Relaxed point defects in MgSiAl4As6 (I-42d)

Each is one defect in a periodic cell, named by the atoms that it adds and removes. Nearby atoms may have rearranged, and its site needn't be the most stable one. Unless it was free, the lattice is the bulk crystal's, which may come from another functional.

One As vacancy (Al32As47Mg8Si8, charge +3), relaxed in r2SCAN:
95
Lattice="-11.4672 0 0 -5.7336 -11.4672 0 2.8668 2.8668 16.8069" pbc="T T T"
Mg -11.447 -11.45 -0.001
Mg -11.5 -5.765 0.003
As -7.294 -7.172 1.347
As -9.911 -9.982 1.382
As -13.097 -7.331 1.43
As -9.968 -4.249 1.391
As -4.205 -4.207 1.383
As -7.255 -1.506 1.374
As -1.545 -1.506 1.454
Al -11.429 -8.649 2.727
Al -2.912 -5.686 2.821
Al -11.488 -2.914 2.754
Al -5.722 -2.877 2.769
Al -8.637 -5.706 2.852
Al -2.909 -0.019 2.851
Al -6.126 -8.325 3.074
Al -8.319 -0.411 3.226
As -12.834 -10.027 4.212
As -10.123 -7.182 4.184
As -4.348 -7.187 4.198
As -12.85 -4.331 4.2
As -7.103 -4.31 4.199
As -4.387 -1.436 4.22
As -7.149 -10.101 4.258
As -10.167 -1.508 4.273
Al -14.349 -8.629 5.611
Al -8.653 -8.598 5.612
Al -8.602 -2.935 5.628
Al -2.873 -2.878 5.569
Al -11.483 -5.76 5.653
Al -5.74 -5.73 5.671
Al -5.723 -0.009 5.696
Al 0.007 -0.006 5.731
As -15.671 -10.103 7.034
As -9.955 -10.099 7.042
As -13.004 -7.12 7
As -7.273 -7.107 6.995
As -9.963 -4.403 7.022
As -4.197 -4.376 6.997
As -7.28 -1.376 7
As -1.549 -1.38 7.01
Mg -11.478 -8.59 8.433
Mg -5.746 -8.591 8.407
Si -8.597 -5.741 8.415
Si -2.863 -5.742 8.401
Mg -11.47 -2.865 8.408
Mg -5.729 -2.872 8.387
Si -8.595 -0.01 8.424
Si -2.869 -0.008 8.421
As -9.953 -7.078 9.812
As -4.233 -7.075 9.79
As -7.227 -4.384 9.791
As -1.501 -4.394 9.794
As -9.971 -1.341 9.804
As -4.244 -1.347 9.797
As -7.227 1.328 9.808
As -1.492 1.337 9.797
Al -14.34 -8.611 11.136
Al -2.867 -2.864 11.137
Al -8.584 -2.85 11.145
Al -8.583 -8.607 11.151
Al -11.454 -5.72 11.208
Al -5.718 -5.721 11.203
Al -5.728 -0.007 11.235
Al 0.014 0.018 11.23
As -12.894 -7.228 12.56
As -7.12 -7.237 12.577
As -10.024 -4.219 12.582
As -4.311 -4.216 12.587
As -7.16 -1.489 12.616
As -1.445 -1.468 12.576
As -4.289 1.499 12.59
As 1.447 1.507 12.614
Al -8.524 -5.698 13.872
Al -2.86 -5.73 13.868
Al -11.472 -8.594 13.972
Al -5.704 -8.585 14.049
Al -5.729 -2.854 14.046
Al -11.418 -2.774 13.972
Al -8.578 0.021 13.967
Al -2.859 0.021 13.958
As -10.042 -7.084 15.317
As -1.389 -4.332 15.316
As -4.316 -7.01 15.41
As -7.108 -4.388 15.403
As -10.08 -1.313 15.423
As -4.359 -1.324 15.4
As -7.051 1.375 15.422
As -1.361 1.362 15.402
Si -11.164 -5.413 16.387
Mg 2.714 2.723 16.687
Si -5.747 -5.729 16.786
Mg -2.841 -2.819 16.796
Si -5.745 -0.032 16.805
Si 0.001 0.025 16.792

One As vacancy (Al32As47Mg8Si8, charge -3), loosely relaxed in r2SCAN:
95
Lattice="-11.4672 0 0 -5.7336 -11.4672 0 2.8668 2.8668 16.8069" pbc="T T T"
Mg -11.513 -11.462 0.006
Si -8.553 -8.571 0.017
Mg -11.543 -5.825 0.039
Mg -5.721 -5.755 -0.001
Si -8.6 -2.833 0.018
Si -2.794 -2.803 0.044
Mg -16.557 -10.821 0.565
As -13.131 -7.384 1.336
As -1.399 -1.343 1.333
As -9.93 -9.965 1.39
As -7.284 -7.188 1.446
As -9.998 -4.231 1.376
As -4.151 -4.242 1.385
As -7.255 -1.535 1.445
Al -5.691 -8.866 2.483
Al -8.9 0.034 2.601
Al -11.538 -8.639 2.716
Al -5.724 -2.914 2.725
Al -11.505 -2.831 2.738
Al -2.884 -5.834 2.8
Al -8.657 -5.716 2.81
Al -2.835 0.006 2.826
As -12.941 -10.108 4.095
As -4.436 -7.294 4.089
As -7.126 -10.008 4.231
As -10.152 -7.187 4.175
As -12.87 -4.333 4.155
As -7.118 -4.321 4.198
As -10.127 -1.497 4.25
As -4.379 -1.446 4.17
Al -14.355 -8.633 5.484
Al -2.89 -2.891 5.524
Al -8.649 -8.626 5.557
Al -5.752 -5.829 5.567
Al -11.488 -5.739 5.617
Al -8.628 -2.894 5.568
Al -5.799 -0.005 5.568
Al -0.037 -0.025 5.623
As -4.227 -4.419 6.946
As -15.68 -10.113 6.981
As -10.006 -10.122 6.987
As -13.013 -7.132 6.964
As -7.297 -7.123 6.998
As -9.953 -4.393 7.014
As -7.271 -1.384 6.989
As -1.562 -1.394 6.998
Mg -11.473 -8.589 8.404
Mg -5.738 -8.61 8.375
Si -8.61 -5.747 8.418
Si -2.867 -5.75 8.37
Mg -11.469 -2.861 8.391
Mg -5.729 -2.895 8.359
Si -8.596 0.005 8.382
Si -2.901 -0.009 8.383
As -9.956 -7.092 9.843
As -4.233 -7.081 9.788
As -7.229 -4.383 9.809
As -1.497 -4.404 9.794
As -4.253 -1.363 9.797
As -9.964 -1.327 9.799
As -7.232 1.342 9.809
As -1.508 1.34 9.789
Al -14.323 -8.587 11.178
Al -8.566 -8.607 11.203
Al -5.717 -5.73 11.228
Al -2.859 -2.867 11.163
Al -8.583 -2.828 11.181
Al -5.725 -0.001 11.245
Al 0.014 0.03 11.24
Al -11.461 -5.729 11.262
As -12.893 -7.223 12.623
As -7.088 -7.238 12.628
As -10.011 -4.207 12.6
As -4.311 -4.224 12.599
As -1.415 -1.471 12.587
As -4.292 1.486 12.616
As 1.448 1.521 12.635
As -7.164 -1.442 12.656
Al -8.559 -5.736 13.956
Al -2.863 -5.694 14.006
Al -11.449 -2.824 14.05
Al -2.838 0.013 13.996
Al -11.43 -8.589 14.087
Al -5.721 -2.843 14.069
Al -8.553 0.105 14.08
Al -5.632 -8.551 14.154
As -10.054 -7.035 15.349
As -1.34 -4.344 15.347
As -7.081 -4.388 15.404
As -10.065 -1.308 15.425
As -4.358 -1.315 15.418
As -1.336 1.364 15.431
As -4.192 -7.089 15.566
As -7.127 1.513 15.571
Si -11.735 -5.988 16.793

One As vacancy (Al32As47Mg8Si8, charge +1), loosely relaxed in r2SCAN:
95
Lattice="-11.4672 0 0 -5.7336 -11.4672 0 2.8668 2.8668 16.8069" pbc="T T T"
Si -14.585 -8.781 0.013
Mg -11.548 -5.814 0.01
Mg -16.826 -11.048 0.172
As -7.272 -7.178 1.328
As -1.391 -1.358 1.338
As -9.927 -9.97 1.384
As -13.136 -7.363 1.351
As -9.974 -4.267 1.37
As -4.137 -4.178 1.371
As -7.243 -1.517 1.356
Al -11.499 -8.611 2.686
Al -11.493 -2.878 2.701
Al -5.697 -2.882 2.741
Al -8.623 -5.724 2.824
Al -2.853 -5.747 2.783
Al -2.861 -0.025 2.792
Al -5.935 -8.451 2.868
Al -8.37 -0.329 3.114
As -7.115 -10.076 4.201
As -12.834 -10.034 4.197
As -10.128 -7.183 4.157
As -4.342 -7.191 4.167
As -12.841 -4.311 4.166
As -7.094 -4.312 4.172
As -10.148 -1.497 4.238
As -4.36 -1.433 4.183
Al -2.867 -2.881 5.542
Al -14.346 -8.623 5.582
Al -8.63 -8.589 5.553
Al -5.749 -5.755 5.628
Al -11.472 -5.739 5.619
Al -8.582 -2.92 5.595
Al -5.715 -0.02 5.657
Al 0.003 -0.002 5.683
As -15.671 -10.108 7.015
As -9.936 -10.099 6.998
As -12.997 -7.108 6.981
As -7.276 -7.11 6.985
As -9.952 -4.388 7.003
As -4.204 -4.39 6.965
As -7.264 -1.379 6.995
As -1.541 -1.38 6.997
Mg -11.461 -8.59 8.402
Mg -5.746 -8.6 8.402
Si -8.603 -5.739 8.412
Si -2.873 -5.745 8.394
Mg -11.471 -2.871 8.406
Mg -5.727 -2.892 8.384
Si -8.592 -0.008 8.415
Si -2.867 -0.005 8.409
As -9.959 -7.079 9.817
As -4.247 -7.074 9.797
As -7.237 -4.386 9.803
As -1.506 -4.403 9.795
As -4.243 -1.354 9.788
As -9.97 -1.344 9.804
As -7.223 1.341 9.796
As -1.497 1.337 9.807
Al -14.335 -8.598 11.151
Al -8.586 -8.601 11.181
Al -11.471 -5.734 11.242
Al -5.748 -5.732 11.239
Al -2.869 -2.869 11.156
Al -8.596 -2.849 11.179
Al -5.73 -0.005 11.233
Al 0.002 -0.001 11.246
As -12.911 -7.231 12.598
As -7.154 -7.229 12.64
As -10.036 -4.227 12.606
As -4.329 -4.22 12.589
As -7.172 -1.459 12.635
As -1.433 -1.503 12.609
As -4.303 1.492 12.599
As 1.433 1.508 12.604
Al -2.885 -5.702 13.943
Al -11.466 -8.608 14.035
Al -8.63 -5.736 13.98
Al -5.747 -2.858 14.049
Al -2.858 0.011 13.961
Al -8.601 0.055 14.006
Al -5.689 -8.589 14.078
Al -11.461 -2.863 14.056
As -10.158 -7.072 15.405
As -7.116 -4.398 15.403
As -1.393 -4.39 15.382
As -10.08 -1.326 15.41
As -4.383 -1.31 15.396
As -1.352 1.356 15.402
As -4.291 -7.069 15.455
As -7.128 1.431 15.484
Mg -8.601 -8.561 16.758
Si -5.738 -5.739 16.771
Mg -2.82 -2.8 16.763
Si -5.776 -0.01 16.789
Si 0.079 0.078 16.785

One As vacancy (Al32As47Mg8Si8, charge -1), loosely relaxed in r2SCAN:
95
Lattice="-11.4672 0 0 -5.7336 -11.4672 0 2.8668 2.8668 16.8069" pbc="T T T"
Mg -11.537 -11.444 0.003
Si -8.527 -8.626 0.015
Mg -11.535 -5.818 0.025
Mg -5.7 -5.755 0.009
Si -8.632 -2.825 0.019
Si -2.801 -2.782 0.021
Mg -16.626 -10.909 0.305
As -13.166 -7.367 1.295
As -1.367 -1.357 1.334
As -9.93 -9.982 1.39
As -9.926 -4.302 1.384
As -4.21 -4.151 1.39
As -7.087 -7.402 1.457
As -7.446 -1.354 1.46
Al -11.551 -8.619 2.675
Al -11.487 -2.898 2.722
Al -5.814 -2.795 2.726
Al -5.534 -9.016 2.806
Al -8.537 -5.825 2.801
Al -2.911 -5.792 2.762
Al -2.846 -0.031 2.816
Al -9.016 0.161 2.892
As -12.931 -10.049 4.136
As -4.371 -7.269 4.147
As -10.138 -7.201 4.141
As -12.879 -4.347 4.142
As -7.105 -4.318 4.171
As -4.389 -1.436 4.178
As -7.155 -10.095 4.285
As -10.186 -1.524 4.282
Al -2.9 -2.904 5.52
Al -14.324 -8.601 5.572
Al -8.658 -8.612 5.557
Al -5.752 -5.802 5.582
Al -11.472 -5.741 5.597
Al -8.606 -2.905 5.566
Al -5.793 -0.005 5.59
Al -0.064 -0.069 5.71
As -4.218 -4.425 6.95
As -15.68 -10.121 6.991
As -9.999 -10.112 6.987
As -12.973 -7.108 6.999
As -7.297 -7.112 6.98
As -9.955 -4.388 6.998
As -7.271 -1.384 6.985
As -1.596 -1.431 7.039
Mg -11.456 -8.591 8.431
Mg -5.74 -8.6 8.37
Si -8.607 -5.735 8.408
Si -2.857 -5.743 8.387
Mg -11.466 -2.88 8.414
Mg -5.72 -2.892 8.352
Si -8.596 -0.002 8.393
Si -2.916 -0.012 8.395
As -9.948 -7.074 9.838
As -4.234 -7.076 9.782
As -7.227 -4.374 9.792
As -1.501 -4.4 9.814
As -4.264 -1.36 9.8
As -9.965 -1.332 9.797
As -7.233 1.339 9.807
As -1.513 1.343 9.77
Al -14.329 -8.589 11.164
Al -8.562 -8.597 11.189
Al -5.719 -5.717 11.216
Al -2.863 -2.856 11.165
Al -8.575 -2.825 11.173
Al -5.734 -0.003 11.247
Al 0.001 0.029 11.219
Al -11.453 -5.722 11.264
As -12.896 -7.225 12.607
As -7.09 -7.223 12.617
As -9.994 -4.202 12.601
As -4.327 -4.203 12.594
As -1.42 -1.46 12.583
As -4.283 1.483 12.598
As 1.432 1.515 12.61
As -7.165 -1.446 12.665
Al -11.427 -8.597 14.041
Al -8.532 -5.71 13.953
Al -2.871 -5.683 13.953
Al -11.432 -2.803 14.022
Al -2.838 0.016 13.995
Al -8.589 0.09 14.04
Al -5.658 -8.571 14.115
Al -5.718 -2.829 14.09
As -10.05 -7.041 15.306
As -1.359 -4.315 15.295
As -7.047 -4.393 15.441
As -10.07 -1.301 15.43
As -1.354 1.382 15.435
As -4.214 -7.095 15.497
As -4.349 -1.299 15.456
As -7.123 1.48 15.51
Si -11.704 -5.939 16.643

One As vacancy (Al32As47Mg8Si8, charge +2, atomic moments summing to 0.4 μB), loosely relaxed in r2SCAN:
95
Lattice="-11.4672 0 0 -5.7336 -11.4672 0 2.8668 2.8668 16.8069" pbc="T T T"
Mg -17.159 -11.413 0.011
As -7.289 -7.164 1.335
As -9.929 -9.975 1.386
As -13.074 -7.308 1.388
As -9.972 -4.256 1.377
As -4.173 -4.2 1.38
As -7.239 -1.511 1.361
As -1.495 -1.456 1.408
Al -11.469 -8.619 2.71
Al -11.491 -2.904 2.73
Al -8.637 -5.709 2.84
Al -2.873 -5.724 2.798
Al -5.709 -2.884 2.755
Al -2.9 -0.022 2.824
Al -6.087 -8.34 3.028
Al -8.332 -0.379 3.173
As -7.142 -10.097 4.239
As -12.835 -10.03 4.204
As -10.126 -7.179 4.174
As -4.344 -7.181 4.19
As -12.846 -4.323 4.185
As -7.1 -4.311 4.186
As -4.377 -1.439 4.205
As -10.158 -1.501 4.251
Al -14.349 -8.628 5.599
Al -8.649 -8.591 5.588
Al -11.478 -5.748 5.639
Al -8.59 -2.926 5.612
Al -2.868 -2.881 5.556
Al -5.746 -5.736 5.656
Al -5.724 -0.017 5.676
Al 0.007 -0.007 5.712
As -15.672 -10.105 7.027
As -9.949 -10.102 7.02
As -12.999 -7.116 6.991
As -7.276 -7.107 6.992
As -9.957 -4.393 7.012
As -4.197 -4.382 6.985
As -7.273 -1.377 7.001
As -1.547 -1.381 7.005
Mg -11.467 -8.59 8.421
Mg -5.745 -8.591 8.405
Si -8.6 -5.737 8.415
Si -2.864 -5.744 8.399
Mg -11.469 -2.866 8.409
Mg -5.728 -2.882 8.386
Si -8.595 -0.009 8.422
Si -2.868 -0.005 8.416
As -9.953 -7.078 9.816
As -4.236 -7.075 9.793
As -7.23 -4.385 9.799
As -1.501 -4.397 9.794
As -4.242 -1.351 9.79
As -9.969 -1.342 9.806
As -7.224 1.335 9.803
As -1.493 1.341 9.798
Al -14.333 -8.601 11.146
Al -2.866 -2.866 11.146
Al -8.58 -8.603 11.167
Al -11.462 -5.727 11.227
Al -5.729 -5.727 11.22
Al -8.588 -2.849 11.163
Al -5.725 -0.005 11.232
Al 0.008 0.012 11.236
As -12.901 -7.228 12.585
As -7.131 -7.232 12.607
As -10.029 -4.222 12.59
As -4.319 -4.218 12.586
As -7.162 -1.472 12.623
As -1.435 -1.484 12.587
As -4.293 1.494 12.592
As 1.442 1.509 12.606
Al -8.572 -5.714 13.919
Al -2.867 -5.706 13.911
Al -11.456 -8.596 14.004
Al -5.734 -2.854 14.045
Al -11.437 -2.817 14.009
Al -8.591 0.037 13.981
Al -2.854 0.015 13.954
Al -5.695 -8.591 14.062
As -10.076 -7.078 15.339
As -1.388 -4.343 15.328
As -4.315 -7.028 15.428
As -7.108 -4.392 15.398
As -10.079 -1.319 15.408
As -4.366 -1.317 15.395
As -7.072 1.386 15.439
As -1.354 1.356 15.399
Si -11.448 -5.687 16.622
Mg -8.589 -8.572 16.771
Si -5.752 -5.731 16.786
Mg -8.646 -2.913 16.796
Mg -2.826 -2.814 16.772
Si -5.75 -0.026 16.801
Si 0.031 0.037 16.782

One As vacancy (Al32As47Mg8Si8, charge -2, atomic moments summing to 0.4 μB), loosely relaxed in r2SCAN:
95
Lattice="-11.4672 0 0 -5.7336 -11.4672 0 2.8668 2.8668 16.8069" pbc="T T T"
Mg -11.52 -11.457 0.008
Si -8.54 -8.596 0.015
Mg -11.533 -5.815 0.029
Mg -5.715 -5.753 0.004
Si -8.616 -2.824 0.016
Si -2.799 -2.793 0.035
Mg -16.555 -10.825 0.476
As -13.138 -7.372 1.309
As -1.386 -1.351 1.332
As -9.93 -9.971 1.388
As -9.966 -4.256 1.379
As -4.177 -4.205 1.387
As -7.206 -7.276 1.454
As -7.335 -1.459 1.455
Al -5.657 -8.937 2.635
Al -11.547 -8.633 2.696
Al -11.502 -2.862 2.731
Al -5.76 -2.863 2.724
Al -8.952 0.071 2.737
Al -8.61 -5.761 2.802
Al -2.899 -5.821 2.778
Al -2.845 -0.016 2.818
As -12.94 -10.088 4.112
As -4.412 -7.293 4.107
As -12.878 -4.344 4.146
As -10.15 -7.195 4.157
As -7.114 -4.321 4.181
As -4.383 -1.445 4.175
As -7.151 -10.057 4.261
As -10.154 -1.517 4.27
Al -14.344 -8.624 5.519
Al -2.896 -2.902 5.523
Al -8.658 -8.618 5.557
Al -5.754 -5.822 5.565
Al -11.484 -5.742 5.606
Al -8.615 -2.905 5.569
Al -5.796 -0.008 5.577
Al -0.048 -0.049 5.664
As -4.226 -4.43 6.944
As -15.681 -10.119 6.985
As -10.003 -10.119 6.988
As -12.997 -7.125 6.976
As -7.296 -7.121 6.989
As -9.956 -4.394 7.008
As -7.272 -1.383 6.988
As -1.579 -1.413 7.017
Mg -11.465 -8.59 8.416
Mg -5.738 -8.607 8.374
Si -8.605 -5.74 8.412
Si -2.863 -5.75 8.375
Mg -11.468 -2.871 8.404
Mg -5.725 -2.897 8.351
Si -8.597 0.002 8.389
Si -2.91 -0.014 8.389
As -9.951 -7.08 9.839
As -4.232 -7.079 9.785
As -7.228 -4.377 9.803
As -1.499 -4.405 9.802
As -4.26 -1.365 9.798
As -9.966 -1.329 9.8
As -7.232 1.342 9.808
As -1.514 1.342 9.779
Al -14.326 -8.589 11.173
Al -8.565 -8.6 11.198
Al -5.716 -5.723 11.224
Al -2.86 -2.863 11.164
Al -8.578 -2.822 11.179
Al -5.73 -0.002 11.246
Al 0.007 0.033 11.231
Al -11.458 -5.726 11.264
As -12.896 -7.223 12.617
As -7.085 -7.232 12.625
As -10.004 -4.202 12.599
As -4.318 -4.213 12.599
As -1.417 -1.464 12.584
As -4.288 1.485 12.608
As 1.441 1.519 12.628
As -7.164 -1.44 12.666
Al -8.542 -5.719 13.948
Al -2.867 -5.688 13.986
Al -11.438 -2.808 14.035
Al -2.838 0.016 13.996
Al -11.43 -8.592 14.065
Al -5.637 -8.558 14.143
Al -5.719 -2.836 14.081
Al -8.566 0.108 14.07
As -10.039 -7.043 15.32
As -1.346 -4.324 15.321
As -7.066 -4.391 15.42
As -10.065 -1.3 15.427
As -4.355 -1.304 15.436
As -1.343 1.374 15.432
As -4.19 -7.095 15.548
As -7.129 1.517 15.557
Si -11.693 -5.955 16.695

One Mg vacancy (Al32As48Mg7Si8, charge -2), relaxed in r2SCAN:
95
Lattice="-11.4672 0 0 -5.7336 -11.4672 0 2.8668 2.8668 16.8069" pbc="T T T"
Si -14.383 -8.652 0.05
Si -2.82 -2.818 0.049
As -15.816 -10.123 1.21
As -1.387 -1.348 1.21
As -9.922 -9.968 1.39
As -7.264 -7.253 1.395
As -13 -7.233 1.391
As -9.936 -4.215 1.394
As -4.201 -4.237 1.392
As -7.281 -1.502 1.391
Al -5.683 -8.671 2.665
Al -11.465 -8.606 2.731
Al -5.736 -2.863 2.731
Al -11.518 -2.799 2.664
Al -2.804 -0.052 2.745
Al -8.664 0.049 2.746
Al -8.601 -5.735 2.802
Al -2.866 -5.735 2.827
As -12.849 -10.041 4.172
As -7.096 -10.037 4.166
As -10.1 -7.168 4.19
As -4.376 -7.191 4.17
As -12.825 -4.276 4.17
As -7.102 -4.301 4.19
As -10.107 -1.431 4.166
As -4.353 -1.427 4.171
Al -14.334 -8.603 5.541
Al -8.592 -8.615 5.537
Al -8.611 -2.856 5.536
Al -2.869 -2.865 5.54
Al -11.47 -5.72 5.621
Al -5.732 -5.75 5.621
Al -5.734 -0.001 5.61
Al -0.001 -0.001 5.615
As -15.673 -10.1 6.995
As -9.941 -10.102 6.992
As -12.994 -7.1 6.99
As -7.265 -7.109 6.995
As -9.937 -4.361 6.996
As -4.206 -4.37 6.988
As -7.262 -1.367 6.988
As -1.53 -1.368 6.996
Mg -11.462 -8.597 8.399
Mg -5.739 -8.608 8.406
Si -8.6 -5.735 8.403
Si -2.869 -5.738 8.399
Mg -11.468 -2.865 8.404
Mg -5.736 -2.87 8.393
Si -8.595 0.003 8.399
Si -2.869 -0.004 8.404
As -9.965 -7.075 9.818
As -4.236 -7.078 9.808
As -7.229 -4.393 9.812
As -1.497 -4.401 9.809
As -9.967 -1.335 9.808
As -4.239 -1.347 9.811
As -7.226 1.342 9.809
As -1.503 1.336 9.82
Al -14.332 -8.602 11.188
Al -8.6 -8.603 11.199
Al -8.597 -2.857 11.18
Al -2.87 -2.881 11.181
Al -11.478 -5.749 11.268
Al -5.734 -5.738 11.262
Al -5.731 0 11.262
Al 0.012 0.01 11.268
As -12.903 -7.24 12.64
As -7.146 -7.244 12.64
As -4.295 -4.254 12.631
As -10.037 -4.234 12.614
As -7.174 -1.482 12.631
As -1.43 -1.502 12.614
As -4.32 1.508 12.639
As 1.437 1.505 12.639
Al -8.602 -5.741 13.991
Al -2.863 0.005 13.991
Al -11.536 -8.652 14.14
Al -5.664 -8.553 14.14
Al -2.918 -5.799 14.058
Al -11.467 -2.868 14.081
Al -5.734 -2.868 14.058
Al -8.549 0.065 14.058
As -10.118 -7.071 15.411
As -7.099 -4.398 15.414
As -1.365 -4.415 15.412
As -10.103 -1.32 15.411
As -4.369 -1.336 15.412
As -1.351 1.337 15.412
As -4.212 -7.216 15.595
As -7.256 1.484 15.596
Si -5.784 0.049 16.75
Si -5.684 -5.784 16.753
Mg -8.6 -2.857 16.805
Mg -2.868 -2.878 16.805
Mg -2.869 2.865 16.804

One Mg vacancy (Al32As48Mg7Si8, charge -1, atomic moments summing to 0.5 μB), loosely relaxed in r2SCAN:
95
Lattice="-11.4672 0 0 -5.7336 -11.4672 0 2.8668 2.8668 16.8069" pbc="T T T"
Si -14.363 -8.622 0.007
Mg -11.468 -5.755 0
Si -8.624 -2.851 0.004
Si -2.839 -2.849 0
As -15.788 -10.097 1.19
As -1.403 -1.386 1.189
As -9.941 -9.962 1.393
As -13.012 -7.244 1.401
As -7.263 -7.223 1.393
As -9.936 -4.254 1.4
As -4.187 -4.224 1.398
As -7.258 -1.505 1.401
Al -5.719 -8.662 2.659
Al -11.471 -8.602 2.742
Al -5.725 -2.867 2.743
Al -11.478 -2.815 2.666
Al -8.659 0.015 2.749
Al -2.803 -0.009 2.739
Al -8.595 -5.74 2.83
Al -2.866 -5.735 2.828
As -12.864 -10.04 4.158
As -7.093 -10.036 4.176
As -10.105 -7.167 4.196
As -4.374 -7.203 4.154
As -12.829 -4.266 4.16
As -7.093 -4.302 4.195
As -10.11 -1.431 4.177
As -4.33 -1.424 4.153
Al -14.339 -8.606 5.542
Al -8.598 -8.61 5.545
Al -8.605 -2.861 5.54
Al -2.864 -2.86 5.544
Al -5.737 -5.764 5.617
Al -11.465 -5.707 5.619
Al -5.73 0.001 5.594
Al -0.002 -0.002 5.628
As -15.675 -10.096 7
As -9.944 -10.105 6.989
As -12.994 -7.093 6.973
As -7.266 -7.11 7.002
As -9.936 -4.356 7.002
As -4.205 -4.38 6.972
As -7.255 -1.367 6.977
As -1.532 -1.368 7.005
Mg -11.459 -8.587 8.389
Mg -5.744 -8.611 8.415
Si -8.598 -5.729 8.411
Si -2.869 -5.74 8.392
Mg -11.469 -2.864 8.412
Mg -5.735 -2.876 8.382
Si -8.589 0.006 8.393
Si -2.878 -0.008 8.412
As -9.961 -7.077 9.823
As -4.236 -7.076 9.804
As -7.227 -4.381 9.82
As -1.501 -4.405 9.807
As -4.245 -1.362 9.818
As -9.963 -1.329 9.803
As -1.518 1.339 9.831
As -7.222 1.35 9.8
Al -14.333 -8.603 11.178
Al -8.606 -8.6 11.216
Al -2.871 -2.895 11.187
Al -8.597 -2.839 11.187
Al -11.474 -5.742 11.261
Al -5.732 -5.737 11.256
Al -5.736 0.002 11.252
Al 0.005 0.004 11.259
As -12.908 -7.237 12.631
As -7.134 -7.241 12.648
As -4.302 -4.265 12.649
As -10.032 -4.232 12.606
As -7.166 -1.465 12.649
As -1.435 -1.505 12.609
As 1.434 1.504 12.628
As -4.341 1.505 12.652
Al -8.597 -5.735 13.974
Al -2.87 0.002 13.977
Al -11.529 -8.606 14.142
Al -5.673 -8.582 14.138
Al -2.89 -5.794 14.063
Al -11.469 -2.872 14.058
Al -5.735 -2.867 14.063
Al -8.592 0.055 14.059
As -10.096 -7.061 15.408
As -7.092 -4.41 15.405
As -1.371 -4.387 15.41
As -10.1 -1.355 15.408
As -4.381 -1.32 15.406
As -1.369 1.329 15.404
As -4.244 -7.196 15.616
As -7.217 1.446 15.613
Si -5.707 -5.756 16.793
Mg -2.867 -2.849 16.805
Mg -2.867 2.864 16.802

One Al vacancy (Al31As48Mg8Si8, charge -3), relaxed in r2SCAN:
95
Lattice="-11.4672 0 0 -5.7336 -11.4672 0 2.8668 2.8668 16.8069" pbc="T T T"
As -15.68 -9.987 1.398
As -9.937 -9.965 1.397
As -12.997 -7.23 1.392
As -7.257 -7.213 1.403
As -9.947 -4.239 1.401
As -4.2 -4.24 1.388
As -7.253 -1.497 1.405
As -1.527 -1.499 1.385
Al -11.468 -8.595 2.753
Al -5.735 -8.604 2.753
Al -8.6 -5.726 2.839
Al -2.867 -5.733 2.833
Al -11.47 -2.862 2.753
Al -5.725 -2.876 2.751
Al -8.607 -0.01 2.838
Al -2.855 0 2.827
As -12.848 -10.026 4.189
As -7.095 -10.037 4.209
As -10.1 -7.159 4.206
As -4.364 -7.17 4.202
As -12.837 -4.296 4.205
As -7.099 -4.302 4.211
As -10.107 -1.434 4.213
As -4.349 -1.44 4.186
Al -14.352 -8.618 5.594
Al -8.604 -8.603 5.582
Al -8.598 -2.864 5.587
Al -2.849 -2.848 5.595
Al -5.731 0 5.615
Al -11.467 -5.722 5.665
Al -5.735 -5.747 5.666
Al 0.002 0 5.691
As -15.659 -10.112 7.042
As -9.961 -10.105 6.968
As -13.001 -7.1 7.005
As -7.244 -7.127 7.028
As -4.201 -4.367 7.005
As -9.957 -4.345 7.029
As -7.236 -1.359 6.968
As -1.54 -1.353 7.042
Mg -11.459 -8.607 8.407
Si -8.599 -5.735 8.408
Si -2.867 -5.734 8.432
Mg -5.743 -2.863 8.407
Mg -5.807 -8.716 8.514
Mg -11.394 -2.756 8.512
Si -8.611 -0.088 8.458
Si -2.854 0.086 8.46
As -9.971 -7.064 9.806
As -4.225 -7.114 9.802
As -7.227 -4.406 9.808
As -1.506 -4.356 9.805
As -4.245 -1.344 9.795
As -7.224 1.343 9.797
As -10.018 -1.17 9.93
As -1.448 1.167 9.935
Al -8.564 -8.678 11.07
Al -8.637 -2.792 11.067
Al -14.345 -8.646 11.232
Al -5.747 -5.783 11.233
Al -11.451 -5.688 11.233
Al -2.855 -2.822 11.232
Al -5.733 -0.001 11.234
As -1.383 -1.442 12.527
As 1.382 1.446 12.529
As -7.187 -7.278 12.594
As -12.872 -7.203 12.588
As -4.33 -4.262 12.588
As -10.017 -4.186 12.594
As -7.183 -1.496 12.599
As -4.287 1.496 12.601
Al -8.602 -5.733 13.923
Al -2.817 -0.068 13.897
Al -8.65 0.07 13.895
Al -11.467 -8.611 14.028
Al -5.659 -8.645 13.985
Al -2.868 -5.733 13.958
Al -5.737 -2.856 14.027
Al -11.546 -2.821 13.984
As -10.09 -7.075 15.396
As -4.384 -7.061 15.4
As -7.112 -4.391 15.396
As -1.354 -4.404 15.401
As -10.106 -1.332 15.368
As -4.366 -1.323 15.397
As -7.101 1.323 15.398
As -1.364 1.336 15.373
Mg -2.873 -8.604 16.765
Si -11.472 -5.749 16.795
Si -5.731 -5.717 16.796
Mg -2.863 -2.863 16.769
Mg -8.62 -2.849 16.773
Si -5.733 0 16.798
Si 0 0 16.764
Mg -2.85 2.853 16.781
